Relaxed structures from a DFT study of the etch step (*N)2(*NH)Si(NH2) + H2O(g) → (*N)(*NH)Si(NH2)(OH) + *NH (H2O breaking the Si-N back bond (to *N)) on amorphous Si3N4 with 4.3 NH2 and 4.3 NH per nm²

They can include metastable forms, forms that only their symmetry keeps from distorting, and reference structures, such as a clean host or a free molecule. Many lattices were held, and may come from another functional. Learned potentials proposed many of the starting structures, and made any amorphous part.

A slab (30 H, 46 N, 1 O and 31 Si atoms), relaxed in r2SCAN+rVV10 with the first 39 atoms held:
108
Lattice="10.7284 0 0 0.5929 10.8538 0 0 0 22.5" pbc="T T F"
H 2.188 4.547 6
H 5.754 2.33 6.18
H 10.494 4.261 6.169
H 3.997 7.335 6.398
H 6.981 8.052 6.418
H 3.483 2.948 6.589
H 6.258 10.457 6.727
H 5.228 4.859 6.786
Si 1.007 4.577 6.898
H 1.956 8.568 7.009
H 10.335 1.802 7.179
N 3.734 6.919 7.282
Si 5.192 1.868 7.478
N 3.711 2.662 7.536
N 8.811 6.255 7.483
H 2.967 10.382 7.474
N 5.474 0.144 7.553
H 8.732 0.884 7.606
H 11.187 8.916 7.608
N 0.959 6.191 7.706
Si 7.428 7.49 7.714
N 8.138 0.096 7.828
Si 4.791 5.75 7.882
Si 2.231 7.385 7.867
N 10.335 8.554 8.019
N 1.193 3.546 8.275
Si 10.277 6.88 8.401
N 3.258 10.443 8.433
Si 10.619 2.415 8.501
N 6.178 6.616 8.522
Si 6.697 0.455 8.707
N 6.376 2.136 8.839
Si 2.889 3.427 8.774
Si 9.291 9.658 8.783
Si 8.696 4.95 8.914
N 7.897 8.588 8.904
N 9.094 3.269 8.985
N 3.942 4.813 9.137
N 2.371 7.853 9.543
Si 2.259 0.793 9.615
N 0.545 1.157 9.571
Si 3.482 9.259 9.633
N 9.789 5.969 9.786
Si 7.486 3.033 9.856
N 7.272 4.749 9.894
N 3.082 2.259 9.987
N 4.979 8.615 9.993
Si 6.632 8.919 10.028
Si 6.429 6.211 10.222
N 7.097 10.529 10.335
N 9.647 10.567 10.283
Si 3.925 5.074 10.825
N 3.411 10.554 10.804
Si 10.516 0.297 10.9
Si 1.992 7.07 11.1
N 6.987 7.621 11.156
N 2.315 5.347 11.285
N 5.013 6.269 11.264
Si 10.046 5.757 11.443
N 7.739 2.496 11.502
Si 8.435 10.319 11.466
Si 3.635 2.428 11.613
N 4.632 3.77 11.633
Si 4.747 7.96 11.635
N 0.979 9.71 11.591
N 0.405 7.057 11.721
N 10.534 4.127 11.827
N 3.057 8.01 12.138
N 4.721 1.233 12.183
N 10.426 1.373 12.286
Si 9.403 2.824 12.314
N 9.021 8.866 12.25
Si 4.333 10.697 12.27
Si 1.46 4.269 12.399
Si 10.671 8.576 12.37
Si 6.419 1.712 12.547
N 8.708 6.03 12.493
N 2.202 2.685 12.561
H 4.94 4.034 12.565
Si 7.978 7.562 12.571
N 5.193 9.271 12.688
Si 2.136 9.373 12.842
N 7.233 0.234 12.858
H 5.646 5.713 12.936
H 6.135 9.458 13.006
Si 1.233 1.409 13.23
N 2.909 10.848 13.318
H 6.968 5.146 13.439
H 8.881 5.528 13.365
H 7.796 0.173 13.697
O 6.059 5.322 13.739
N 0.849 8.792 13.849
N 8.957 3.318 13.896
N 1.496 5.042 13.94
H 2.099 5.848 14.038
N 6.272 2.494 14.079
H 6.15 3.502 14.133
N 7.362 7.804 14.135
H 8.177 2.867 14.37
H 9.745 3.463 14.517
H 6.648 7.223 14.548
H 0.94 8.058 14.539
H 5.517 2.067 14.607
H 7.426 8.718 14.554
N 0.746 1.864 14.822
H 1.545 4.446 14.755
H 10.622 1.421 15.143
H 1.464 1.718 15.523

A slab (30 H, 46 N, 1 O and 31 Si atoms), relaxed in r2SCAN+rVV10 with the first 39 atoms held:
108
Lattice="10.7284 0 0 0.5929 10.8538 0 0 0 22.5" pbc="T T F"
H 2.188 4.547 6
H 5.754 2.33 6.18
H 10.494 4.261 6.169
H 3.997 7.335 6.398
H 6.981 8.052 6.418
H 3.483 2.948 6.589
H 6.258 10.457 6.727
H 5.228 4.859 6.786
Si 1.007 4.577 6.898
H 1.956 8.568 7.009
H 10.335 1.802 7.179
N 3.734 6.919 7.282
Si 5.192 1.868 7.478
N 3.711 2.662 7.536
N 8.811 6.255 7.483
H 2.967 10.382 7.474
N 5.474 0.144 7.553
H 8.732 0.884 7.606
H 11.187 8.916 7.608
N 0.959 6.191 7.706
Si 7.428 7.49 7.714
N 8.138 0.096 7.828
Si 4.791 5.75 7.882
Si 2.231 7.385 7.867
N 10.335 8.554 8.019
N 1.193 3.546 8.275
Si 10.277 6.88 8.401
N 3.258 10.443 8.433
Si 10.619 2.415 8.501
N 6.178 6.616 8.522
Si 6.697 0.455 8.707
N 6.376 2.136 8.839
Si 2.889 3.427 8.774
Si 9.291 9.658 8.783
Si 8.696 4.95 8.914
N 7.897 8.588 8.904
N 9.094 3.269 8.985
N 3.942 4.813 9.137
N 2.371 7.853 9.543
Si 2.234 0.792 9.616
N 0.516 1.133 9.562
Si 3.461 9.26 9.638
Si 7.53 3.03 9.788
N 9.798 5.956 9.782
N 7.259 4.737 9.874
N 3.068 2.246 10.008
N 4.954 8.626 10.016
Si 6.614 8.916 10.011
Si 6.411 6.195 10.217
N 7.045 10.536 10.333
N 9.602 10.563 10.323
Si 3.943 5.043 10.842
N 3.327 10.542 10.822
Si 10.507 0.258 10.911
Si 1.972 7.054 11.106
N 6.975 7.614 11.11
N 8.081 2.51 11.338
N 2.326 5.331 11.301
N 5.01 6.251 11.259
Si 10.038 5.738 11.436
Si 8.343 10.403 11.499
N 4.651 3.717 11.603
Si 4.713 7.919 11.64
N 0.905 9.647 11.609
Si 3.638 2.398 11.653
N 11.104 7.037 11.743
N 10.572 4.147 11.857
H 7.321 2.553 12.014
N 3.018 7.991 12.159
N 10.526 1.343 12.287
Si 9.551 2.78 12.254
N 8.904 8.886 12.317
Si 4.177 10.611 12.32
N 4.537 1.148 12.391
H 5.193 3.905 12.442
Si 1.485 4.257 12.424
Si 10.561 8.551 12.384
N 8.683 6.01 12.454
Si 7.896 7.515 12.543
N 2.211 2.69 12.608
N 5.143 9.228 12.722
H 6.115 9.516 12.792
Si 2.03 9.295 12.88
N 7.168 0.277 12.954
Si 1.264 1.383 13.305
H 8.661 5.459 13.302
N 2.801 10.742 13.389
Si 5.833 1.225 13.528
H 8.263 10.738 13.746
O 6.245 2.786 13.783
H 7.226 2.956 13.944
N 8.951 3.023 13.899
N 0.734 8.738 13.872
N 1.411 4.88 14.045
H 1.088 5.84 14.107
N 7.16 7.495 14.086
H 6.547 6.719 14.305
H 9.408 3.81 14.353
H 9.218 2.221 14.472
H 6.778 8.341 14.483
H 2.283 4.809 14.558
H 0.783 8.081 14.637
N 0.814 1.752 14.92
N 5.437 0.544 15.055
H 5.439 10.576 15.076
H 0.878 2.726 15.194
H 1.202 1.149 15.631
H 5.113 1.201 15.751

A slab (30 H, 46 N, 1 O and 31 Si atoms), relaxed in r2SCAN+rVV10 with the first 39 atoms held:
108
Lattice="10.7284 0 0 0.5929 10.8538 0 0 0 22.5" pbc="T T F"
H 2.188 4.547 6
H 5.754 2.33 6.18
H 10.494 4.261 6.169
H 3.997 7.335 6.398
H 6.981 8.052 6.418
H 3.483 2.948 6.589
H 6.258 10.457 6.727
H 5.228 4.859 6.786
Si 1.007 4.577 6.898
H 1.956 8.568 7.009
H 10.335 1.802 7.179
N 3.734 6.919 7.282
Si 5.192 1.868 7.478
N 3.711 2.662 7.536
N 8.811 6.255 7.483
H 2.967 10.382 7.474
N 5.474 0.144 7.553
H 8.732 0.884 7.606
H 11.187 8.916 7.608
N 0.959 6.191 7.706
Si 7.428 7.49 7.714
N 8.138 0.096 7.828
Si 4.791 5.75 7.882
Si 2.231 7.385 7.867
N 10.335 8.554 8.019
N 1.193 3.546 8.275
Si 10.277 6.88 8.401
N 3.258 10.443 8.433
Si 10.619 2.415 8.501
N 6.178 6.616 8.522
Si 6.697 0.455 8.707
N 6.376 2.136 8.839
Si 2.889 3.427 8.774
Si 9.291 9.658 8.783
Si 8.696 4.95 8.914
N 7.897 8.588 8.904
N 9.094 3.269 8.985
N 3.942 4.813 9.137
N 2.371 7.853 9.543
Si 2.259 0.793 9.617
N 0.538 1.139 9.562
Si 3.484 9.262 9.628
Si 7.495 3.029 9.842
N 9.803 5.962 9.789
N 7.273 4.742 9.892
N 3.076 2.26 9.995
N 4.979 8.622 9.988
Si 6.639 8.918 10.039
Si 6.428 6.202 10.219
N 7.1 10.531 10.341
N 9.642 10.523 10.314
Si 3.92 5.093 10.816
N 3.426 10.557 10.808
Si 10.521 0.271 10.899
Si 1.963 7.074 11.101
N 7.027 7.593 11.107
N 2.3 5.35 11.271
N 5.008 6.284 11.262
N 7.788 2.465 11.462
Si 10.034 5.748 11.454
Si 8.422 10.335 11.509
Si 3.658 2.446 11.615
N 4.644 3.789 11.588
Si 4.7 7.959 11.607
N 0.964 9.684 11.607
N 10.535 4.121 11.842
N 11.112 7.054 11.764
N 3.033 7.999 12.137
N 4.74 1.267 12.233
N 10.481 1.363 12.269
Si 9.427 2.778 12.286
Si 4.376 10.708 12.265
Si 1.47 4.261 12.385
Si 10.636 8.579 12.421
N 8.96 8.859 12.366
H 5.034 4.034 12.494
N 8.721 6.025 12.513
Si 6.447 1.774 12.555
N 2.232 2.703 12.579
Si 7.912 7.511 12.557
N 5.257 9.281 12.586
Si 2.142 9.373 12.838
N 7.38 0.384 12.891
Si 1.269 1.406 13.225
H 8.589 5.321 13.236
H 4.709 5.866 13.314
N 2.939 10.839 13.313
H 5.79 9.118 13.437
H 7.883 10.688 13.735
N 6.209 2.797 13.9
N 8.994 3.234 13.901
N 0.858 8.817 13.873
N 1.644 4.995 13.958
N 7.039 7.667 14.042
H 6.791 3.602 14.082
H 1.204 5.905 14.051
O 4.564 5.572 14.227
H 5.281 2.921 14.275
H 3.593 5.426 14.252
H 6.351 6.968 14.315
H 8.424 2.57 14.417
H 9.834 3.401 14.448
H 0.964 8.165 14.637
H 1.351 4.393 14.723
N 0.785 1.856 14.826
H 7.621 7.88 14.844
H 10.718 1.329 15.168
H 1.537 1.749 15.499

A slab (30 H, 46 N, 1 O and 31 Si atoms), relaxed in r2SCAN+rVV10 with the first 39 atoms held:
108
Lattice="10.7284 0 0 0.5929 10.8538 0 0 0 22.5" pbc="T T F"
H 2.188 4.547 6
H 5.754 2.33 6.18
H 10.494 4.261 6.169
H 3.997 7.335 6.398
H 6.981 8.052 6.418
H 3.483 2.948 6.589
H 6.258 10.457 6.727
H 5.228 4.859 6.786
Si 1.007 4.577 6.898
H 1.956 8.568 7.009
H 10.335 1.802 7.179
N 3.734 6.919 7.282
Si 5.192 1.868 7.478
N 3.711 2.662 7.536
N 8.811 6.255 7.483
H 2.967 10.382 7.474
N 5.474 0.144 7.553
H 8.732 0.884 7.606
H 11.187 8.916 7.608
N 0.959 6.191 7.706
Si 7.428 7.49 7.714
N 8.138 0.096 7.828
Si 4.791 5.75 7.882
Si 2.231 7.385 7.867
N 10.335 8.554 8.019
N 1.193 3.546 8.275
Si 10.277 6.88 8.401
N 3.258 10.443 8.433
Si 10.619 2.415 8.501
N 6.178 6.616 8.522
Si 6.697 0.455 8.707
N 6.376 2.136 8.839
Si 2.889 3.427 8.774
Si 9.291 9.658 8.783
Si 8.696 4.95 8.914
N 7.897 8.588 8.904
N 9.094 3.269 8.985
N 3.942 4.813 9.137
N 2.371 7.853 9.543
Si 2.253 0.797 9.614
N 0.532 1.136 9.563
Si 3.478 9.264 9.634
Si 7.495 3.031 9.84
N 9.803 5.962 9.788
N 7.271 4.742 9.886
N 3.075 2.262 9.997
N 4.979 8.656 10.034
Si 6.644 8.911 10.036
Si 6.42 6.198 10.214
N 7.097 10.527 10.344
N 9.638 10.512 10.318
Si 3.916 5.094 10.82
N 3.398 10.56 10.81
Si 10.515 0.266 10.902
Si 1.957 7.071 11.107
N 7.037 7.584 11.086
N 5 6.29 11.228
N 2.289 5.348 11.264
N 7.784 2.468 11.459
Si 10.028 5.745 11.453
Si 8.414 10.327 11.512
Si 3.656 2.451 11.62
N 4.632 3.803 11.628
Si 4.701 7.941 11.627
N 0.948 9.675 11.615
N 10.527 4.113 11.83
N 11.102 7.053 11.77
N 4.735 1.257 12.214
N 3.028 7.989 12.158
Si 4.366 10.705 12.249
N 10.478 1.357 12.272
Si 9.421 2.774 12.283
Si 1.46 4.255 12.375
Si 10.613 8.573 12.433
N 8.93 8.848 12.381
N 8.715 6.01 12.518
Si 6.442 1.775 12.552
N 2.225 2.697 12.582
H 4.897 4.124 12.562
Si 7.886 7.484 12.552
N 5.264 9.269 12.638
Si 2.126 9.366 12.843
N 7.386 0.391 12.885
Si 1.266 1.4 13.228
H 8.58 5.272 13.208
N 2.941 10.825 13.321
H 5.229 9.074 13.634
H 7.908 10.714 13.74
N 6.216 2.756 13.931
N 8.991 3.242 13.897
N 1.618 4.997 13.945
N 0.842 8.818 13.882
H 1.175 5.906 14.03
N 6.941 7.404 14.01
H 6.767 3.593 14.054
H 4.873 6.051 14.091
H 3.516 5.289 14.238
H 5.275 2.926 14.255
H 8.399 2.598 14.412
H 9.835 3.386 14.446
O 4.485 5.221 14.396
H 7.214 6.648 14.628
H 6.865 8.246 14.565
H 1.331 4.401 14.716
H 0.938 8.174 14.655
N 0.781 1.848 14.828
H 10.724 1.309 15.177
H 1.535 1.767 15.501

A slab (30 H, 46 N, 1 O and 31 Si atoms), relaxed in r2SCAN+rVV10 with the first 39 atoms held:
108
Lattice="10.7284 0 0 0.5929 10.8538 0 0 0 22.5" pbc="T T F"
H 2.188 4.547 6
H 5.754 2.33 6.18
H 10.494 4.261 6.169
H 3.997 7.335 6.398
H 6.981 8.052 6.418
H 3.483 2.948 6.589
H 6.258 10.457 6.727
H 5.228 4.859 6.786
Si 1.007 4.577 6.898
H 1.956 8.568 7.009
H 10.335 1.802 7.179
N 3.734 6.919 7.282
Si 5.192 1.868 7.478
N 3.711 2.662 7.536
N 8.811 6.255 7.483
H 2.967 10.382 7.474
N 5.474 0.144 7.553
H 8.732 0.884 7.606
H 11.187 8.916 7.608
N 0.959 6.191 7.706
Si 7.428 7.49 7.714
N 8.138 0.096 7.828
Si 4.791 5.75 7.882
Si 2.231 7.385 7.867
N 10.335 8.554 8.019
N 1.193 3.546 8.275
Si 10.277 6.88 8.401
N 3.258 10.443 8.433
Si 10.619 2.415 8.501
N 6.178 6.616 8.522
Si 6.697 0.455 8.707
N 6.376 2.136 8.839
Si 2.889 3.427 8.774
Si 9.291 9.658 8.783
Si 8.696 4.95 8.914
N 7.897 8.588 8.904
N 9.094 3.269 8.985
N 3.942 4.813 9.137
N 2.371 7.853 9.543
Si 2.26 0.793 9.619
N 0.539 1.135 9.554
Si 3.487 9.26 9.624
Si 7.498 3.028 9.838
N 9.793 5.971 9.785
N 7.276 4.742 9.897
N 3.062 2.266 10.01
N 4.983 8.626 9.982
Si 6.64 8.924 10.036
Si 6.423 6.2 10.215
N 7.103 10.535 10.342
N 9.647 10.528 10.311
Si 3.918 5.089 10.821
N 3.432 10.553 10.805
Si 10.53 0.269 10.894
Si 1.97 7.06 11.103
N 7.004 7.603 11.118
N 5.008 6.278 11.236
N 2.301 5.336 11.29
Si 10.029 5.753 11.444
N 7.789 2.451 11.455
Si 8.429 10.343 11.507
Si 3.644 2.453 11.637
N 4.631 3.788 11.593
Si 4.734 7.947 11.599
N 0.975 9.677 11.59
N 0.385 7.054 11.748
N 10.512 4.118 11.802
N 4.739 1.273 12.246
N 3.05 7.977 12.155
N 10.493 1.355 12.264
Si 9.438 2.77 12.281
N 8.967 8.861 12.347
Si 4.379 10.707 12.261
H 5.185 3.961 12.429
Si 1.423 4.258 12.408
Si 10.642 8.578 12.405
Si 6.453 1.771 12.538
N 8.737 6.047 12.527
N 2.229 2.72 12.624
Si 7.909 7.524 12.559
N 5.26 9.282 12.585
Si 2.148 9.373 12.827
N 7.383 0.385 12.902
H 8.546 5.322 13.213
Si 1.27 1.403 13.254
N 2.945 10.833 13.303
H 5.825 9.148 13.421
H 3.71 6.708 13.746
H 7.844 10.655 13.718
N 6.203 2.925 13.79
N 9.03 3.217 13.91
H 4.53 5.426 13.851
N 0.862 8.817 13.86
N 1.288 4.915 13.998
H 0.824 5.815 14.048
N 7.031 7.687 14.037
H 7.01 3.417 14.157
H 6.208 7.112 14.218
H 9.886 3.537 14.367
O 4.277 6.205 14.362
H 8.713 2.424 14.462
H 5.503 2.717 14.488
H 2.139 4.962 14.549
H 0.964 8.157 14.619
N 0.747 1.763 14.848
H 7.61 7.704 14.868
H 0.202 1.025 15.279
H 1.481 2.044 15.486

A slab (30 H, 46 N, 1 O and 31 Si atoms), relaxed in r2SCAN+rVV10 with the first 39 atoms held:
108
Lattice="10.7284 0 0 0.5929 10.8538 0 0 0 22.5" pbc="T T F"
H 2.188 4.547 6
H 5.754 2.33 6.18
H 10.494 4.261 6.169
H 3.997 7.335 6.398
H 6.981 8.052 6.418
H 3.483 2.948 6.589
H 6.258 10.457 6.727
H 5.228 4.859 6.786
Si 1.007 4.577 6.898
H 1.956 8.568 7.009
H 10.335 1.802 7.179
N 3.734 6.919 7.282
Si 5.192 1.868 7.478
N 3.711 2.662 7.536
N 8.811 6.255 7.483
H 2.967 10.382 7.474
N 5.474 0.144 7.553
H 8.732 0.884 7.606
H 11.187 8.916 7.608
N 0.959 6.191 7.706
Si 7.428 7.49 7.714
N 8.138 0.096 7.828
Si 4.791 5.75 7.882
Si 2.231 7.385 7.867
N 10.335 8.554 8.019
N 1.193 3.546 8.275
Si 10.277 6.88 8.401
N 3.258 10.443 8.433
Si 10.619 2.415 8.501
N 6.178 6.616 8.522
Si 6.697 0.455 8.707
N 6.376 2.136 8.839
Si 2.889 3.427 8.774
Si 9.291 9.658 8.783
Si 8.696 4.95 8.914
N 7.897 8.588 8.904
N 9.094 3.269 8.985
N 3.942 4.813 9.137
N 2.371 7.853 9.543
Si 2.255 0.797 9.613
N 0.537 1.143 9.562
Si 3.471 9.263 9.637
Si 7.493 3.03 9.849
N 9.788 5.979 9.787
N 7.275 4.748 9.899
N 3.076 2.261 9.994
N 4.973 8.636 9.985
Si 6.622 8.93 10.007
Si 6.409 6.2 10.218
N 7.101 10.531 10.339
N 9.652 10.525 10.297
Si 3.922 5.075 10.827
N 3.393 10.56 10.812
Si 10.523 0.274 10.899
Si 2.001 7.064 11.109
N 6.943 7.638 11.149
N 5 6.272 11.236
N 2.307 5.335 11.285
Si 10.05 5.748 11.442
N 7.768 2.465 11.475
Si 8.436 10.302 11.48
Si 3.633 2.431 11.626
N 4.63 3.772 11.622
Si 4.767 7.95 11.62
N 0.965 9.684 11.612
N 10.526 4.109 11.771
N 0.415 7.036 11.754
N 3.074 8.013 12.142
N 4.717 1.236 12.216
N 10.444 1.359 12.268
Si 9.426 2.795 12.275
N 8.99 8.827 12.296
Si 4.322 10.699 12.278
Si 1.44 4.24 12.381
Si 10.656 8.552 12.398
Si 6.427 1.736 12.536
H 5.038 4.026 12.515
N 8.744 6.044 12.512
Si 7.924 7.511 12.542
N 2.192 2.673 12.572
N 5.221 9.279 12.687
Si 2.135 9.354 12.849
H 6.187 9.588 12.79
N 7.243 0.253 12.854
H 8.511 5.287 13.153
Si 1.234 1.378 13.261
N 2.914 10.822 13.336
H 7.685 0.082 13.746
N 6.215 2.683 13.933
N 9.056 3.309 13.868
N 0.85 8.779 13.868
N 1.381 4.895 13.977
H 1.482 5.893 14.093
N 7.076 7.558 14.061
H 6.239 8.132 14.111
H 6.646 3.563 14.198
H 9.761 3.864 14.341
H 5.337 2.556 14.416
H 8.406 2.866 14.5
H 0.943 8.092 14.603
H 1.864 4.379 14.699
H 7.691 7.837 14.821
N 0.804 1.671 14.889
H 6.784 5.977 14.859
H 10.58 1.933 15.094
O 6.781 5.133 15.377
H 1.153 0.995 15.553
H 6.02 5.201 15.96

A slab (30 H, 46 N, 1 O and 31 Si atoms), relaxed in r2SCAN+rVV10 with the first 39 atoms held:
108
Lattice="10.7284 0 0 0.5929 10.8538 0 0 0 22.5" pbc="T T F"
H 2.188 4.547 6
H 5.754 2.33 6.18
H 10.494 4.261 6.169
H 3.997 7.335 6.398
H 6.981 8.052 6.418
H 3.483 2.948 6.589
H 6.258 10.457 6.727
H 5.228 4.859 6.786
Si 1.007 4.577 6.898
H 1.956 8.568 7.009
H 10.335 1.802 7.179
N 3.734 6.919 7.282
Si 5.192 1.868 7.478
N 3.711 2.662 7.536
N 8.811 6.255 7.483
H 2.967 10.382 7.474
N 5.474 0.144 7.553
H 8.732 0.884 7.606
H 11.187 8.916 7.608
N 0.959 6.191 7.706
Si 7.428 7.49 7.714
N 8.138 0.096 7.828
Si 4.791 5.75 7.882
Si 2.231 7.385 7.867
N 10.335 8.554 8.019
N 1.193 3.546 8.275
Si 10.277 6.88 8.401
N 3.258 10.443 8.433
Si 10.619 2.415 8.501
N 6.178 6.616 8.522
Si 6.697 0.455 8.707
N 6.376 2.136 8.839
Si 2.889 3.427 8.774
Si 9.291 9.658 8.783
Si 8.696 4.95 8.914
N 7.897 8.588 8.904
N 9.094 3.269 8.985
N 3.942 4.813 9.137
N 2.371 7.853 9.543
Si 2.239 0.793 9.616
N 0.521 1.134 9.562
Si 3.465 9.258 9.635
Si 7.532 3.029 9.785
N 9.803 5.949 9.782
N 7.264 4.736 9.883
N 3.075 2.246 10.01
N 4.957 8.634 10.043
Si 6.625 8.91 10.038
Si 6.415 6.195 10.21
N 7.051 10.539 10.338
N 9.606 10.56 10.324
Si 3.941 5.044 10.84
N 3.341 10.541 10.819
Si 10.509 0.258 10.908
Si 1.952 7.038 11.097
N 7.017 7.582 11.085
N 5.01 6.251 11.247
N 8.092 2.522 11.332
N 2.318 5.319 11.29
Si 10.023 5.741 11.446
Si 8.348 10.404 11.507
N 4.652 3.724 11.609
Si 4.674 7.899 11.637
N 0.914 9.65 11.606
Si 3.641 2.405 11.657
N 11.088 7.04 11.736
N 10.566 4.141 11.837
H 7.337 2.518 12.012
Si 9.562 2.771 12.25
N 2.992 7.954 12.163
N 10.539 1.336 12.29
N 8.906 8.886 12.319
Si 4.216 10.604 12.297
N 4.54 1.159 12.402
Si 1.474 4.25 12.414
Si 10.564 8.556 12.38
H 5.185 3.913 12.452
N 8.734 6.051 12.542
Si 7.876 7.532 12.546
N 2.212 2.687 12.608
N 5.204 9.225 12.635
Si 2.042 9.289 12.868
N 7.278 0.349 12.956
H 8.264 5.256 12.958
Si 1.28 1.37 13.299
N 2.836 10.729 13.384
Si 5.865 1.189 13.493
H 5.288 9.074 13.633
H 8.305 10.702 13.725
O 6.256 2.758 13.779
H 7.234 2.933 13.936
N 8.971 3.056 13.891
N 0.742 8.743 13.87
N 1.394 4.87 14.036
N 7.004 7.513 14.033
H 0.987 5.798 14.099
H 9.402 3.887 14.289
H 9.277 2.291 14.492
H 2.287 4.886 14.518
H 6.876 8.39 14.52
H 0.811 8.05 14.601
H 7.288 6.803 14.693
N 5.345 0.351 14.918
N 0.834 1.74 14.918
H 4.392 0.549 15.202
H 0.947 2.706 15.203
H 1.167 1.103 15.627
H 5.941 0.416 15.734

A slab (30 H, 46 N, 1 O and 31 Si atoms), relaxed in r2SCAN+rVV10 with the first 39 atoms held:
108
Lattice="10.7284 0 0 0.5929 10.8538 0 0 0 22.5" pbc="T T F"
H 2.188 4.547 6
H 5.754 2.33 6.18
H 10.494 4.261 6.169
H 3.997 7.335 6.398
H 6.981 8.052 6.418
H 3.483 2.948 6.589
H 6.258 10.457 6.727
H 5.228 4.859 6.786
Si 1.007 4.577 6.898
H 1.956 8.568 7.009
H 10.335 1.802 7.179
N 3.734 6.919 7.282
Si 5.192 1.868 7.478
N 3.711 2.662 7.536
N 8.811 6.255 7.483
H 2.967 10.382 7.474
N 5.474 0.144 7.553
H 8.732 0.884 7.606
H 11.187 8.916 7.608
N 0.959 6.191 7.706
Si 7.428 7.49 7.714
N 8.138 0.096 7.828
Si 4.791 5.75 7.882
Si 2.231 7.385 7.867
N 10.335 8.554 8.019
N 1.193 3.546 8.275
Si 10.277 6.88 8.401
N 3.258 10.443 8.433
Si 10.619 2.415 8.501
N 6.178 6.616 8.522
Si 6.697 0.455 8.707
N 6.376 2.136 8.839
Si 2.889 3.427 8.774
Si 9.291 9.658 8.783
Si 8.696 4.95 8.914
N 7.897 8.588 8.904
N 9.094 3.269 8.985
N 3.942 4.813 9.137
N 2.371 7.853 9.543
Si 2.238 0.792 9.617
N 0.52 1.131 9.56
Si 3.469 9.257 9.632
Si 7.532 3.029 9.784
N 9.798 5.953 9.784
N 7.258 4.731 9.867
N 3.072 2.247 10.012
N 4.959 8.627 10.036
Si 6.629 8.908 10.042
Si 6.424 6.192 10.213
N 7.05 10.539 10.339
N 9.604 10.559 10.325
Si 3.944 5.049 10.84
N 3.344 10.539 10.818
Si 10.507 0.258 10.908
Si 1.949 7.041 11.096
N 7.04 7.576 11.078
N 8.087 2.521 11.333
N 2.319 5.323 11.289
N 5.017 6.254 11.258
Si 10.018 5.74 11.443
Si 8.345 10.414 11.51
N 4.65 3.727 11.609
Si 4.665 7.904 11.631
N 0.912 9.65 11.606
Si 3.638 2.409 11.658
N 11.087 7.04 11.742
N 10.566 4.15 11.861
H 7.33 2.566 12.011
N 2.99 7.957 12.164
N 10.538 1.342 12.283
Si 9.554 2.776 12.253
N 8.9 8.902 12.339
Si 4.216 10.608 12.298
N 4.537 1.165 12.405
H 5.199 3.91 12.443
Si 1.479 4.257 12.42
Si 10.558 8.56 12.384
N 8.677 6.016 12.482
Si 7.888 7.529 12.546
N 2.211 2.692 12.612
N 5.205 9.23 12.616
Si 2.039 9.293 12.869
N 7.275 0.361 12.959
Si 1.276 1.373 13.296
H 8.69 5.486 13.342
N 2.834 10.733 13.382
Si 5.864 1.203 13.493
H 5.436 9.123 13.594
H 8.286 10.696 13.725
O 6.247 2.772 13.784
H 7.224 2.955 13.935
N 8.966 3.021 13.902
N 0.741 8.748 13.871
N 1.418 4.886 14.041
H 1.114 5.853 14.094
N 7.157 7.554 14.093
H 9.454 3.79 14.355
H 6.58 6.8 14.436
H 9.214 2.205 14.461
H 2.295 4.806 14.544
H 0.798 8.074 14.62
H 7.007 8.412 14.601
N 5.345 0.353 14.915
N 0.836 1.728 14.919
H 4.386 0.533 15.191
H 0.919 2.692 15.218
H 1.188 1.094 15.621
H 5.934 0.427 15.736

A slab (30 H, 46 N, 1 O and 31 Si atoms), relaxed in r2SCAN+rVV10 with the first 39 atoms held:
108
Lattice="10.7284 0 0 0.5929 10.8538 0 0 0 22.5" pbc="T T F"
H 2.188 4.547 6
H 5.754 2.33 6.18
H 10.494 4.261 6.169
H 3.997 7.335 6.398
H 6.981 8.052 6.418
H 3.483 2.948 6.589
H 6.258 10.457 6.727
H 5.228 4.859 6.786
Si 1.007 4.577 6.898
H 1.956 8.568 7.009
H 10.335 1.802 7.179
N 3.734 6.919 7.282
Si 5.192 1.868 7.478
N 3.711 2.662 7.536
N 8.811 6.255 7.483
H 2.967 10.382 7.474
N 5.474 0.144 7.553
H 8.732 0.884 7.606
H 11.187 8.916 7.608
N 0.959 6.191 7.706
Si 7.428 7.49 7.714
N 8.138 0.096 7.828
Si 4.791 5.75 7.882
Si 2.231 7.385 7.867
N 10.335 8.554 8.019
N 1.193 3.546 8.275
Si 10.277 6.88 8.401
N 3.258 10.443 8.433
Si 10.619 2.415 8.501
N 6.178 6.616 8.522
Si 6.697 0.455 8.707
N 6.376 2.136 8.839
Si 2.889 3.427 8.774
Si 9.291 9.658 8.783
Si 8.696 4.95 8.914
N 7.897 8.588 8.904
N 9.094 3.269 8.985
N 3.942 4.813 9.137
N 2.371 7.853 9.543
Si 2.244 0.79 9.624
N 0.523 1.133 9.563
Si 3.469 9.259 9.631
Si 7.532 3.029 9.786
N 9.8 5.951 9.782
N 7.262 4.735 9.878
N 3.075 2.247 10.011
N 4.955 8.61 10.003
Si 6.617 8.915 10.03
Si 6.416 6.193 10.211
N 7.047 10.539 10.337
N 9.603 10.559 10.326
Si 3.943 5.045 10.84
N 3.364 10.538 10.824
Si 10.507 0.262 10.908
Si 1.956 7.041 11.089
N 7.01 7.59 11.092
N 8.09 2.524 11.334
N 2.321 5.322 11.289
N 5.015 6.251 11.26
Si 10.035 5.739 11.441
Si 8.342 10.408 11.506
N 4.651 3.725 11.604
Si 4.669 7.91 11.615
N 0.918 9.655 11.602
Si 3.645 2.402 11.658
N 11.096 7.042 11.727
N 10.572 4.145 11.847
H 7.333 2.545 12.012
N 2.994 7.963 12.148
N 10.532 1.342 12.287
Si 9.559 2.778 12.252
N 8.918 8.894 12.333
Si 4.226 10.614 12.324
N 4.554 1.169 12.412
H 5.199 3.904 12.44
Si 1.482 4.252 12.416
Si 10.576 8.556 12.376
N 8.729 6.051 12.511
Si 7.899 7.536 12.527
N 2.213 2.689 12.609
N 5.178 9.225 12.62
N 7.248 0.346 12.948
Si 2.049 9.297 12.863
H 8.459 5.333 13.169
Si 1.274 1.374 13.301
H 5.806 9.085 13.404
N 2.827 10.74 13.381
Si 5.878 1.227 13.517
H 8.354 10.815 13.736
O 6.218 2.813 13.771
N 8.969 3.071 13.892
N 0.754 8.738 13.864
H 7.178 3.01 13.962
N 1.404 4.879 14.037
N 7.036 7.667 14.03
H 1.067 5.835 14.09
H 9.513 3.806 14.339
H 6.423 6.903 14.291
H 9.137 2.247 14.469
H 2.284 4.828 14.541
H 0.83 8.048 14.597
H 7.63 7.894 14.819
N 0.822 1.726 14.921
N 5.558 0.541 15.059
H 5.942 10.41 15.143
H 0.885 2.696 15.209
H 1.224 1.116 15.619
H 4.953 1.066 15.676
